Relaxed point defects in SnGe3O8 (Immm)

Each is one defect in a periodic cell, named by the atoms that it adds and removes. Nearby atoms may have rearranged, and its site needn't be the most stable one. Unless it was free, the lattice is the bulk crystal's, which may come from another functional.

Al in place of one Sn atom (AlGe24O64Sn7, charge +1), loosely relaxed in r2SCAN:
96
Lattice="5.9144 6.3218 -6.4235 5.9144 6.3218 6.4235 5.9144 -6.3218 -6.4235" pbc="T T T"
O 10.46 1.859 -9.697
O 13.252 1.923 -9.575
Ge 11.842 3.173 -9.611
Ge 10.202 0.016 -9.494
O 11.829 0.007 -8.618
O 8.793 0.009 -8.351
O 8.876 3.127 -7.635
O 11.837 3.142 -7.648
O 14.803 3.193 -7.595
O 10.232 -1.284 -6.49
O 10.27 1.242 -6.461
O 10.276 5.018 -6.459
O 7.378 5.053 -6.522
Ge 7.355 -3.058 -6.353
O 7.473 -1.227 -6.395
O 7.481 1.275 -6.383
Ge 10.343 3.139 -6.436
Ge 7.394 3.172 -6.445
Ge 13.332 3.16 -6.413
O 13.433 5.063 -6.405
O 16.276 5.076 -6.372
Ge 8.851 6.182 -6.409
Sn 11.84 6.319 -6.417
Ge 14.855 6.318 -6.426
Ge 8.859 0.019 -6.347
O 8.84 -3.166 -5.211
O 5.898 -3.108 -5.161
O 5.91 3.131 -5.194
O 8.873 3.185 -5.249
O 11.832 3.156 -5.208
O 6.461 6.767 -4.948
O 5.901 0.016 -4.38
O 8.881 0.004 -4.419
O 11.821 -0.006 -4.426
O 8.95 6.26 -4.446
O 11.827 6.309 -4.406
O 14.783 6.328 -4.398
O 4.521 4.479 -3.264
O 7.273 4.481 -3.307
Ge 7.484 6.371 -3.262
Sn 8.887 -3.115 -3.18
O 4.526 -1.899 -3.169
O 7.298 -1.872 -3.199
Ge 4.44 0.007 -3.187
Ge 7.376 0.021 -3.191
Ge 10.383 0.017 -3.196
O 4.518 1.917 -3.186
O 7.303 1.92 -3.206
O 10.437 1.904 -3.22
O 13.203 1.887 -3.234
Ge 11.829 3.145 -3.218
Ge 5.91 3.17 -3.233
Sn 8.869 3.196 -3.228
Sn 14.768 3.159 -3.196
O 10.467 4.422 -3.182
O 13.206 4.428 -3.184
Ge 10.391 6.322 -3.196
Ge 13.254 6.324 -3.208
O 10.434 8.219 -3.228
O 13.213 8.212 -3.227
Ge 11.828 9.469 -3.208
O 2.915 0.029 -1.952
O 5.908 0.023 -2.002
O 8.885 -0.011 -1.989
O 11.838 0.018 -1.991
O 8.889 6.311 -2.002
O 11.826 6.34 -1.997
O 2.865 3.042 -1.151
O 8.872 3.132 -1.21
O 11.855 3.128 -1.188
O 5.892 3.158 -1.239
O 11.816 9.441 -1.227
O 4.285 1.216 0.017
O 7.512 1.25 0.006
O 10.371 1.182 -0.029
Ge 4.391 3.112 0.007
Ge 7.404 3.132 -0.016
Ge 10.34 3.08 -0.008
O 7.483 5.035 -0.038
O 10.254 5.035 -0.007
Sn 5.916 6.287 -0.04
Ge 8.875 6.301 0.012
Sn 11.801 6.348 0.026
O 7.479 7.563 -0.034
O 10.227 7.591 0.012
Ge 10.343 9.504 0.021
O 1.357 1.103 0.359
O 5.899 3.138 1.201
O 8.878 3.129 1.179
O 8.87 9.481 1.211
O 8.865 6.305 2.016
Sn 8.872 3.16 3.192
O 4.553 4.438 3.21
O 7.292 4.417 3.202
Ge 7.356 6.311 3.214
Al 5.844 6.182 6.203

Al in place of one Sn atom (AlGe63O168Sn20, charge -1), loosely relaxed in r2SCAN:
252
Lattice="-5.9144 0 -12.8471 0 12.6437 6.4235 14.7861 -3.1609 -3.2118" pbc="T T T"
Ge 8.869 0.006 -12.859
O 1.559 -1.261 -12.844
O 4.334 -1.263 -12.842
O 7.491 -1.258 -12.85
Ge -3.052 0 -12.843
Sn -0.034 -0.001 -12.84
Ge 2.945 0 -12.844
Sn 5.91 -0.003 -12.847
O 1.557 1.261 -12.845
O 4.334 1.263 -12.846
O 7.481 1.269 -12.838
O 8.871 3.166 -11.652
O -0.006 3.155 -11.624
O 2.953 3.158 -11.649
O 5.911 3.166 -11.626
O -2.963 0.002 -10.859
O 8.871 0.005 -10.857
O 8.873 6.292 -10.862
O -0.009 0.003 -10.821
O 2.95 0.005 -10.849
O 5.911 0.009 -10.828
O 5.925 6.345 -10.832
O 7.299 -1.89 -9.641
O 10.445 -1.89 -9.635
Ge -1.476 0.002 -9.62
Ge 1.456 0.003 -9.623
Ge 4.447 0.007 -9.632
Ge 7.38 0.013 -9.637
Ge 10.362 0.013 -9.636
O -4.538 1.903 -9.638
O -1.385 1.898 -9.628
O 1.383 1.9 -9.63
O 4.532 1.905 -9.631
O 7.306 1.912 -9.633
O 10.436 1.912 -9.636
Sn -2.96 3.159 -9.635
Ge -0.002 3.163 -9.632
Sn 2.959 3.167 -9.632
Ge 5.921 3.176 -9.634
Sn 8.871 3.204 -9.635
O -4.528 4.431 -9.627
O -1.385 4.427 -9.637
O 1.385 4.431 -9.636
O 4.532 4.438 -9.633
O 7.288 4.451 -9.632
Ge -4.45 6.322 -9.635
Ge -1.462 6.324 -9.637
Ge 1.47 6.329 -9.637
Ge 4.465 6.339 -9.637
Ge 7.398 6.388 -9.637
O 4.569 8.226 -9.637
O 7.419 8.265 -9.636
O -2.972 0.001 -8.424
O -0.003 0.002 -8.423
O 2.956 0.002 -8.406
O 5.914 0.006 -8.439
O 8.87 0.005 -8.414
O -2.954 6.33 -8.416
O 0.004 6.327 -8.442
O 2.963 6.331 -8.417
O 5.925 6.348 -8.442
O 8.872 6.293 -8.409
O 5.921 9.484 -7.654
O 8.873 9.483 -7.709
O -2.958 3.168 -7.617
O 0 3.167 -7.642
O 2.956 3.161 -7.615
O 5.912 3.162 -7.639
O 8.871 3.16 -7.615
O -2.965 9.508 -7.62
O -0.001 9.491 -7.646
O 2.963 9.487 -7.622
Ge 7.439 9.484 -6.494
Ge 10.306 9.484 -6.489
O 4.34 -1.269 -6.419
O 7.49 -1.267 -6.427
O 10.256 -1.266 -6.429
Ge -2.957 0 -6.423
Sn -0.002 -0.005 -6.394
Ge 2.954 -0.003 -6.399
Sn 5.913 -0.003 -6.421
Ge 8.874 0 -6.423
Sn 11.83 -0.004 -6.421
O -1.572 1.267 -6.422
O 1.57 1.265 -6.415
O 4.339 1.264 -6.414
O 7.487 1.264 -6.418
O 10.258 1.264 -6.418
Ge -1.496 3.166 -6.421
Ge 1.49 3.163 -6.418
Ge 4.42 3.162 -6.419
Ge 7.407 3.161 -6.421
Ge 10.336 3.161 -6.423
O -1.577 5.066 -6.425
O 1.572 5.062 -6.427
O 4.342 5.06 -6.427
O 7.484 5.053 -6.415
O 10.258 5.053 -6.416
Ge -2.965 6.337 -6.424
Sn -0.004 6.329 -6.425
Ge 2.958 6.326 -6.426
Sn 5.916 6.327 -6.428
Ge 8.872 6.319 -6.438
O -4.332 7.612 -6.423
O -1.576 7.6 -6.424
O 1.573 7.592 -6.427
O 4.341 7.589 -6.423
O 7.494 7.582 -6.427
O 10.25 7.582 -6.426
Ge -4.438 9.549 -6.424
Ge -1.504 9.5 -6.425
Ge 1.493 9.49 -6.428
Ge 4.431 9.485 -6.425
O -4.461 11.426 -6.423
O -1.612 11.387 -6.421
O 8.871 9.484 -5.261
O -2.96 3.169 -5.228
O -0.002 3.167 -5.201
O 2.956 3.166 -5.225
O 5.913 3.158 -5.199
O 8.872 3.157 -5.225
O 11.829 3.156 -5.203
O -2.966 9.508 -5.229
O -0.003 9.492 -5.204
O 2.957 9.486 -5.23
O 5.928 9.486 -5.222
O 0.001 -0.001 -4.374
O 2.944 -0.003 -4.413
O 5.915 -0.004 -4.405
O 8.874 -0.009 -4.431
O 11.838 -0.025 -4.406
O -2.958 6.327 -4.432
O 0 6.326 -4.41
O 2.958 6.324 -4.436
O 5.915 6.317 -4.41
O 8.873 6.316 -4.434
O 11.832 6.314 -4.407
O 10.483 -1.904 -3.214
O 13.333 -1.943 -3.212
Ge 13.309 -0.066 -3.211
Ge 4.44 -0.002 -3.21
Ge 7.378 -0.007 -3.207
Ge 10.375 -0.017 -3.21
O -1.378 1.901 -3.209
O 1.377 1.9 -3.208
O 4.53 1.894 -3.212
O 7.299 1.89 -3.208
O 10.448 1.883 -3.211
O 13.203 1.871 -3.212
Ge 11.837 3.145 -3.211
Ge -0.001 3.164 -3.197
Sn 2.955 3.156 -3.207
Ge 5.913 3.157 -3.208
Sn 8.875 3.154 -3.21
O -1.387 4.43 -3.219
O 1.387 4.43 -3.22
O 4.529 4.423 -3.208
O 7.299 4.421 -3.208
O 10.449 4.417 -3.21
Ge -1.465 6.321 -3.212
Ge 1.464 6.322 -3.214
Ge 4.451 6.321 -3.216
Ge 7.381 6.32 -3.217
Ge 10.367 6.317 -3.214
O -1.386 8.219 -3.216
O 1.385 8.219 -3.217
O 4.533 8.219 -3.221
O 7.302 8.218 -3.22
O 10.443 8.216 -3.213
Sn -2.958 9.487 -3.214
Ge -0.002 9.483 -3.211
Sn 2.958 9.486 -3.214
Ge 5.918 9.486 -3.236
Sn 8.873 9.488 -3.24
O -1.384 10.749 -3.206
O 1.382 10.749 -3.208
O 4.531 10.752 -3.216
Ge -1.435 -0.001 -3.146
Ge 1.433 -0.002 -3.14
O 2.95 -0.002 -1.98
O 5.908 -0.004 -2.013
O 8.872 -0.008 -1.989
O 11.837 -0.025 -2.015
O 0 6.323 -2.02
O 2.959 6.321 -1.996
O 5.916 6.322 -2.02
O 8.872 6.316 -1.993
O 11.829 6.315 -2.018
O -0.002 -0.001 -1.926
O 2.946 3.135 -1.193
O -0.001 3.19 -1.226
O 5.909 3.152 -1.218
O 8.868 3.156 -1.193
O 11.825 3.153 -1.219
O 0.001 9.478 -1.221
O 2.957 9.477 -1.196
O 5.916 9.481 -1.229
O 8.874 9.481 -1.212
O 11.844 9.482 -1.211
Al 0 0 0.001
O 1.453 1.218 0.001
O 4.302 1.257 0.003
Ge 1.474 3.095 0.002
Ge 4.407 3.144 0.002
Ge 7.401 3.154 0.002
Ge 10.334 3.159 0.002
Ge 13.321 3.161 0
O 1.584 5.032 -0.003
O 4.339 5.044 -0.002
O 7.487 5.052 0.001
O 10.257 5.055 0.002
O 13.399 5.052 -0.008
Sn 0.001 6.279 0
Ge 2.951 6.306 -0.001
Sn 5.912 6.316 -0.003
Ge 8.873 6.32 -0.003
Sn 11.831 6.324 0
O -1.564 7.571 0.001
O 1.566 7.571 -0.002
O 4.339 7.578 -0.004
O 7.489 7.582 -0.005
O 10.256 7.584 -0.007
O 13.409 7.58 0.002
Ge -1.49 9.47 0.001
Ge 1.492 9.47 0.002
Ge 4.424 9.476 -0.004
Ge 7.416 9.48 -0.012
Ge 10.348 9.481 -0.014
O -1.574 11.373 0
O 1.572 11.372 0.006
O 2.946 3.138 1.197
O -0.001 3.191 1.228
O 0 9.478 1.222
O 2.96 9.474 1.193
O 5.921 9.478 1.214
O 8.881 9.48 1.186
O 11.835 9.481 1.225
O 0 6.316 2.017
O 2.961 6.317 1.99
O 5.918 6.324 2.014
O 8.877 6.328 1.989
O 1.391 8.214 3.203
O 4.537 8.22 3.211
O 7.315 8.222 3.21
Ge 0.002 9.477 3.224
Sn 2.961 9.486 3.212
Ge 5.927 9.483 3.209
Sn 8.906 9.483 3.205
Ge 11.923 9.483 3.208
O 1.381 10.741 3.215
O 4.537 10.746 3.207
O 7.313 10.743 3.209

Bi in place of one Sn atom (BiGe24O64Sn7, charge +1), loosely relaxed in r2SCAN:
96
Lattice="5.9144 6.3218 -6.4235 5.9144 6.3218 6.4235 5.9144 -6.3218 -6.4235" pbc="T T T"
Ge 10.342 -0.002 -9.605
O 10.447 1.887 -9.638
O 13.217 1.887 -9.639
Ge 11.831 3.156 -9.629
O 8.863 -0.001 -8.409
O 8.873 3.157 -7.62
O 11.832 3.152 -7.646
Ge 7.413 -3.126 -6.426
O 7.49 -1.26 -6.424
O 10.258 -1.263 -6.426
Sn 5.918 -0.001 -6.426
Ge 8.877 -0.001 -6.426
O 7.49 1.258 -6.424
O 10.257 1.261 -6.426
Ge 7.414 3.124 -6.426
Ge 10.34 3.152 -6.427
Ge 13.324 3.153 -6.426
O 7.532 5.045 -6.426
O 10.269 5.047 -6.427
O 13.395 5.049 -6.426
O 16.132 5.043 -6.429
O 5.918 -3.182 -5.209
O 5.917 3.18 -5.211
O 8.874 3.158 -5.232
O 11.831 3.151 -5.206
O 5.917 -0.002 -4.411
O 8.864 0 -4.443
O 5.918 6.32 -4.379
O 8.879 6.32 -4.435
O 11.833 6.32 -4.412
O 14.784 6.32 -4.434
Sn 2.96 -3.162 -3.214
O 4.536 -1.9 -3.216
O 7.299 -1.9 -3.217
Ge 4.461 -0.002 -3.212
Ge 7.374 -0.002 -3.214
Ge 10.343 -0.002 -3.245
O 4.535 1.896 -3.216
O 7.299 1.897 -3.218
O 10.447 1.887 -3.211
O 13.217 1.887 -3.213
Sn 2.96 3.16 -3.214
Ge 5.917 3.163 -3.203
Sn 8.876 3.159 -3.214
Ge 11.832 3.156 -3.225
O 4.532 4.432 -3.214
O 7.303 4.432 -3.215
O 10.45 4.422 -3.211
O 13.214 4.422 -3.212
Ge 7.406 6.321 -3.18
Ge 10.377 6.32 -3.217
Ge 13.288 6.32 -3.216
O 10.451 8.218 -3.212
O 13.214 8.218 -3.213
O 2.964 -0.001 -1.995
O 5.918 -0.001 -2.018
O 8.869 -0.001 -1.994
O 5.917 6.321 -2.019
O 8.887 6.32 -1.986
O 11.832 6.321 -2.017
O 11.833 3.142 -1.217
O 2.959 3.163 -1.196
O 5.918 3.167 -1.223
O 8.875 3.162 -1.196
O 8.876 9.479 -1.196
O 11.833 9.499 -1.218
Ge 3.008 -0.001 0
Sn 5.914 -0.002 -0.003
Ge 8.832 -0.001 -0.004
Bi 11.827 0.001 -0.001
O 1.618 1.274 -0.002
O 4.354 1.273 -0.003
O 7.481 1.27 -0.002
O 10.218 1.277 -0.004
Ge 4.426 3.168 -0.002
Ge 7.409 3.167 -0.002
Ge 10.337 3.196 -0.003
O 7.492 5.058 -0.002
O 10.259 5.062 -0.003
Sn 5.918 6.321 -0.001
Ge 8.872 6.32 -0.001
O 7.493 7.583 -0.002
O 10.259 7.579 -0.003
Ge 10.336 9.445 -0.002
O 2.959 3.162 1.192
O 5.917 3.167 1.218
O 8.876 3.163 1.191
O 8.876 9.48 1.192
O 5.917 6.321 2.016
O 8.886 6.321 1.981
Sn 2.961 3.16 3.21
Ge 5.918 3.162 3.201
O 4.533 4.431 3.211
O 7.303 4.431 3.21
Ge 7.406 6.32 3.178
O 5.918 6.319 4.376

Bi in place of one Sn atom (BiGe24O64Sn7, charge -1), loosely relaxed in r2SCAN:
96
Lattice="5.9144 6.3218 -6.4235 5.9144 6.3218 6.4235 5.9144 -6.3218 -6.4235" pbc="T T T"
Ge 10.361 -0.002 -9.588
O 10.441 1.897 -9.628
O 13.223 1.896 -9.63
Ge 11.832 3.149 -9.646
O 8.865 -0.001 -8.397
O 11.832 3.143 -7.65
O 8.901 -3.108 -7.632
O 8.9 3.106 -7.632
Ge 7.436 -3.158 -6.426
O 7.484 -1.267 -6.424
O 10.254 -1.262 -6.425
Sn 5.917 0 -6.426
Ge 8.876 -0.001 -6.425
O 7.485 1.265 -6.424
O 10.254 1.259 -6.426
Ge 10.346 3.145 -6.426
Ge 13.318 3.145 -6.426
Ge 7.435 3.157 -6.426
O 7.671 4.983 -6.429
O 10.295 5.042 -6.427
O 13.368 5.042 -6.426
O 15.993 4.984 -6.433
O 5.917 -3.188 -5.212
O 8.901 -3.109 -5.22
O 8.901 3.108 -5.221
O 11.832 3.143 -5.201
O 5.917 3.185 -5.212
O 8.866 -0.001 -4.454
O 5.917 -0.002 -4.414
O 8.893 6.32 -4.409
O 11.832 6.32 -4.405
O 14.772 6.32 -4.408
O 5.917 6.319 -4.255
Ge 10.361 -0.002 -3.259
Sn 2.96 -3.163 -3.214
O 4.541 -1.898 -3.223
O 7.295 -1.898 -3.224
Ge 4.458 -0.002 -3.216
Ge 7.377 -0.002 -3.217
O 4.541 1.895 -3.223
O 7.294 1.895 -3.224
O 10.441 1.897 -3.22
O 13.223 1.896 -3.222
Ge 11.832 3.149 -3.208
Sn 2.96 3.159 -3.214
Ge 5.918 3.17 -3.22
Sn 8.874 3.159 -3.214
O 4.526 4.422 -3.204
O 7.309 4.423 -3.206
O 10.455 4.424 -3.205
O 13.209 4.424 -3.206
Ge 7.388 6.32 -3.165
Ge 10.372 6.32 -3.213
Ge 13.292 6.32 -3.214
O 10.454 8.217 -3.206
O 13.209 8.216 -3.207
O 2.979 -0.002 -2.021
O 5.918 -0.001 -2.024
O 8.855 -0.001 -2.02
O 5.918 6.321 -1.96
O 8.884 6.321 -1.974
O 11.832 6.321 -2.014
O 11.833 3.137 -1.216
O 5.918 3.176 -1.227
O 8.848 3.214 -1.208
O 8.848 9.427 -1.208
O 11.833 9.504 -1.218
Bi 0.004 0.003 0.001
Ge 3.006 -0.002 -0.001
Sn 5.917 -0.001 -0.003
Ge 8.828 -0.002 -0.004
O 1.759 1.338 -0.005
O 4.381 1.276 -0.003
O 7.453 1.277 -0.002
O 10.076 1.337 -0.006
Ge 4.431 3.174 -0.002
Ge 7.403 3.174 -0.002
Ge 10.313 3.164 -0.004
O 7.496 5.061 -0.001
O 10.266 5.055 -0.003
Sn 5.917 6.321 0
Ge 8.875 6.32 -0.001
O 7.496 7.58 0
O 10.265 7.587 -0.002
Ge 10.314 9.479 -0.003
O 5.917 3.176 1.222
O 8.849 3.212 1.203
O 8.85 9.432 1.203
O 5.917 6.321 1.96
O 8.884 6.32 1.969
Sn 2.96 3.159 3.21
Ge 5.918 3.169 3.217
O 4.526 4.422 3.202
O 7.308 4.422 3.2
Ge 7.389 6.32 3.164
O 5.918 6.318 4.256

Co in place of one Ge atom (CoGe23O64Sn8, charge -1), loosely relaxed in r2SCAN:
96
Lattice="5.9144 6.3218 -6.4235 5.9144 6.3218 6.4235 5.9144 -6.3218 -6.4235" pbc="T T T"
Sn 8.866 -3.161 -9.611
Ge 10.365 -0.002 -9.636
O 10.44 1.892 -9.63
O 13.21 1.893 -9.625
O 8.873 0.002 -8.423
O 8.869 3.16 -7.62
O 11.827 3.161 -7.647
Sn 5.927 -6.291 -6.423
Co 7.435 -3.161 -6.423
O 7.501 -1.263 -6.422
O 10.267 -1.258 -6.423
Sn 5.928 -0.034 -6.424
Ge 8.865 -0.02 -6.423
Sn 11.829 0.009 -6.423
O 7.486 1.263 -6.423
O 10.248 1.264 -6.424
Ge 7.406 3.16 -6.424
Ge 10.341 3.161 -6.424
Ge 13.319 3.161 -6.423
O 7.486 5.057 -6.423
O 10.249 5.058 -6.424
O 13.406 5.053 -6.423
O 16.183 5.059 -6.423
Sn 11.831 6.313 -6.424
Ge 14.791 6.315 -6.424
O 5.894 -3.161 -5.196
O 5.917 3.161 -5.2
O 8.869 3.16 -5.228
O 11.827 3.16 -5.199
O 5.913 0.003 -4.404
O 8.874 0.002 -4.424
O 5.913 6.318 -4.404
O 8.874 6.32 -4.424
O 11.829 6.324 -4.408
O 14.786 6.319 -4.435
Ge 5.912 -3.161 -3.272
Sn 8.867 -3.161 -3.235
O 4.525 -1.892 -3.206
O 7.295 -1.894 -3.201
Ge 4.451 0.001 -3.213
Ge 7.379 -0.005 -3.212
Ge 10.365 -0.002 -3.211
O 4.532 1.896 -3.214
O 7.298 1.893 -3.211
O 10.44 1.891 -3.215
O 13.209 1.893 -3.222
Ge 5.915 3.161 -3.207
Sn 8.871 3.16 -3.212
Ge 11.826 3.161 -3.154
O 4.532 4.425 -3.215
O 7.299 4.428 -3.212
O 10.439 4.43 -3.218
O 13.21 4.428 -3.224
Ge 7.379 6.326 -3.212
Ge 10.365 6.323 -3.211
Ge 13.293 6.317 -3.212
O 10.447 8.217 -3.208
O 13.213 8.215 -3.212
O 2.959 -0.003 -2
O 5.915 0.002 -2.016
O 8.871 -0.004 -1.988
O 5.915 6.32 -2.016
O 8.871 6.324 -1.988
O 11.827 6.325 -2.02
O 2.979 3.161 -1.192
O 5.921 3.161 -1.221
O 8.872 3.161 -1.196
O 11.809 3.163 -1.228
O 8.874 9.482 -1.202
O 11.832 9.483 -1.223
Ge 2.95 0.019 0
O 1.585 1.262 -0.001
O 4.353 1.257 -0.001
O 7.489 1.26 0
O 10.246 1.26 -0.001
Ge 4.405 3.161 0
Ge 7.413 3.161 0
Ge 10.363 3.16 -0.001
O 7.489 5.062 0.001
O 10.245 5.06 0.001
Ge 8.877 6.328 0
O 7.491 7.589 0
O 10.27 7.583 -0.001
Ge 10.336 9.481 0
O 2.979 3.16 1.192
O 5.92 3.161 1.222
O 8.873 3.161 1.196
O 8.874 9.482 1.202
O 5.915 6.32 2.016
O 8.871 6.325 1.988
Ge 5.915 3.161 3.207
Sn 8.87 3.16 3.212
O 4.532 4.426 3.215
O 7.298 4.428 3.211
Ge 7.378 6.326 3.213
O 5.913 6.317 4.404

Co in place of one Ge atom (CoGe23O64Sn8, charge +1, atomic moments summing to 1.8 μB), loosely relaxed in r2SCAN:
96
Lattice="5.9144 6.3218 -6.4235 5.9144 6.3218 6.4235 5.9144 -6.3218 -6.4235" pbc="T T T"
Ge 10.365 -0.001 -9.635
O 10.45 1.897 -9.647
O 13.212 1.893 -9.635
Ge 11.835 3.161 -9.626
O 8.869 -0.004 -8.411
O 11.828 0.002 -8.44
O 8.854 -3.161 -7.595
O 8.866 3.16 -7.618
O 11.828 3.161 -7.643
Co 7.423 -3.161 -6.423
O 7.485 -1.302 -6.424
O 10.257 -1.273 -6.424
Ge 8.879 -0.009 -6.423
O 7.491 1.244 -6.423
O 10.255 1.264 -6.424
Ge 7.406 3.161 -6.423
Ge 10.333 3.161 -6.424
Ge 13.324 3.16 -6.424
O 7.491 5.077 -6.423
O 10.255 5.058 -6.424
O 13.405 5.053 -6.423
O 16.173 5.058 -6.424
Sn 11.832 6.319 -6.424
Ge 14.786 6.319 -6.424
O 8.853 -3.161 -5.253
O 5.934 -3.161 -5.216
O 5.917 3.161 -5.203
O 8.866 3.161 -5.229
O 11.828 3.16 -5.205
O 5.916 0.004 -4.407
O 8.87 -0.004 -4.436
O 11.827 0.002 -4.407
O 5.915 6.317 -4.407
O 8.871 6.326 -4.435
O 11.827 6.319 -4.407
O 14.788 6.32 -4.431
Sn 2.957 -3.161 -3.213
Sn 8.864 -3.162 -3.211
O 4.536 -1.898 -3.223
O 7.298 -1.893 -3.212
Ge 4.451 0 -3.212
Ge 7.378 0.002 -3.21
Ge 10.365 -0.001 -3.212
O 4.527 1.898 -3.194
O 7.298 1.895 -3.21
O 10.451 1.897 -3.199
O 13.212 1.893 -3.212
Ge 5.917 3.161 -3.207
Sn 8.872 3.161 -3.211
Ge 11.835 3.161 -3.224
Sn 14.779 3.16 -3.212
O 4.527 4.423 -3.193
O 7.298 4.427 -3.21
O 10.45 4.424 -3.2
O 13.212 4.428 -3.212
Ge 7.378 6.319 -3.21
Ge 10.365 6.322 -3.212
Ge 13.292 6.324 -3.214
O 10.441 8.22 -3.229
O 13.212 8.217 -3.214
O 2.955 0.003 -1.988
O 5.913 -0.002 -2.016
O 8.873 -0.002 -1.993
O 8.873 6.322 -1.992
O 11.83 6.326 -2.016
O 5.919 3.161 -1.221
O 8.876 3.161 -1.196
O 11.85 3.161 -1.207
O 8.875 9.482 -1.196
O 11.832 9.483 -1.221
Ge 2.964 0.009 0
Sn 11.827 0.013 0
O 1.57 1.302 0
O 4.343 1.272 0
O 7.491 1.265 0.001
O 10.254 1.27 0
Ge 4.436 3.16 0
Ge 7.416 3.161 0
Ge 10.339 3.16 0.001
O 7.49 5.057 0.001
O 10.254 5.051 0
Sn 5.916 6.324 0
Ge 8.873 6.324 0
Sn 11.826 6.308 0
O 7.49 7.589 0
O 10.259 7.585 -0.001
Ge 10.337 9.482 0
O 5.918 3.16 1.22
O 8.875 3.161 1.197
O 8.874 9.482 1.196
O 8.873 6.323 1.993
Ge 5.916 3.161 3.207
O 4.527 4.423 3.194
O 7.298 4.427 3.209
Ge 7.378 6.319 3.21
O 5.915 6.317 4.407

Co in place of one Ge atom (CoGe23O64Sn8, charge -3, atomic moments summing to 2 μB), loosely relaxed in r2SCAN:
96
Lattice="5.9144 6.3218 -6.4235 5.9144 6.3218 6.4235 5.9144 -6.3218 -6.4235" pbc="T T T"
Sn 11.827 0.005 -12.839
Sn 8.87 -3.161 -9.634
Ge 10.356 0.016 -9.638
O 10.363 1.822 -9.649
O 13.302 1.814 -9.625
Sn 14.746 3.158 -9.634
O 8.855 -0.038 -8.398
O 8.865 -3.161 -7.623
O 8.878 3.16 -7.612
O 14.782 3.161 -7.607
O 11.834 3.162 -7.525
Ge 7.387 -3.162 -6.437
O 7.486 -1.266 -6.427
O 10.259 -1.271 -6.42
Sn 5.912 -0.007 -6.416
Ge 8.869 -0.001 -6.424
Sn 11.827 0.005 -6.433
O 7.481 1.27 -6.429
O 10.253 1.264 -6.422
Ge 7.411 3.16 -6.431
Ge 10.353 3.161 -6.411
Ge 13.308 3.16 -6.406
O 7.48 5.05 -6.429
O 10.253 5.057 -6.423
O 13.402 5.058 -6.419
O 16.175 5.051 -6.428
O 5.905 -3.163 -5.323
O 8.861 -3.161 -5.237
O 5.915 3.16 -5.199
O 8.874 3.16 -5.226
O 14.785 3.161 -5.222
O 11.827 3.16 -5.121
O 8.886 0.037 -4.451
O 8.889 6.279 -4.452
O 14.768 6.281 -4.452
O 5.913 0.028 -4.413
O 5.915 6.292 -4.413
O 11.828 6.323 -4.412
Sn 2.993 -3.159 -3.215
Co 5.912 -3.162 -3.213
O 4.437 -1.814 -3.224
O 7.377 -1.823 -3.2
Ge 4.437 -0.014 -3.214
Ge 7.385 -0.017 -3.211
Ge 10.358 -0.002 -3.212
O 4.523 1.893 -3.212
O 7.301 1.891 -3.213
O 10.434 1.887 -3.212
O 13.22 1.889 -3.213
Ge 5.912 3.16 -3.212
Sn 8.869 3.16 -3.214
Ge 11.827 3.16 -3.213
O 4.524 4.429 -3.212
O 7.302 4.428 -3.213
O 10.435 4.431 -3.213
O 13.22 4.433 -3.213
Ge 7.389 6.335 -3.211
Ge 10.359 6.321 -3.212
Ge 13.298 6.323 -3.213
O 10.436 8.215 -3.212
O 13.221 8.217 -3.214
O 2.936 0.041 -1.973
O 5.911 0.029 -2.012
O 8.887 0.039 -1.974
O 5.912 6.293 -2.012
O 8.89 6.276 -1.973
O 11.829 6.323 -2.014
O 11.827 3.161 -1.305
O 5.911 3.16 -1.225
O 8.869 3.16 -1.203
O 11.829 9.482 -1.23
Ge 2.954 -0.001 -0.001
Sn 5.912 -0.006 -0.01
Ge 8.869 -0.001 -0.001
O 1.572 1.264 -0.003
O 4.344 1.27 0.003
O 7.479 1.27 0.002
O 10.251 1.263 -0.007
Ge 4.414 3.16 0.006
Ge 7.407 3.16 0.004
Ge 10.346 3.16 -0.019
O 7.479 5.05 0.002
O 10.252 5.057 -0.005
Ge 8.869 6.321 -0.001
O 7.487 7.585 0.003
O 10.26 7.592 -0.005
Ge 10.333 9.482 -0.005
O 5.911 3.16 1.228
O 8.873 3.16 1.182
O 5.911 6.32 2.012
O 8.85 6.366 1.97
Ge 5.913 3.16 3.211
O 4.519 4.425 3.212
O 7.304 4.427 3.21
Ge 7.382 6.321 3.21
O 5.912 6.32 4.41
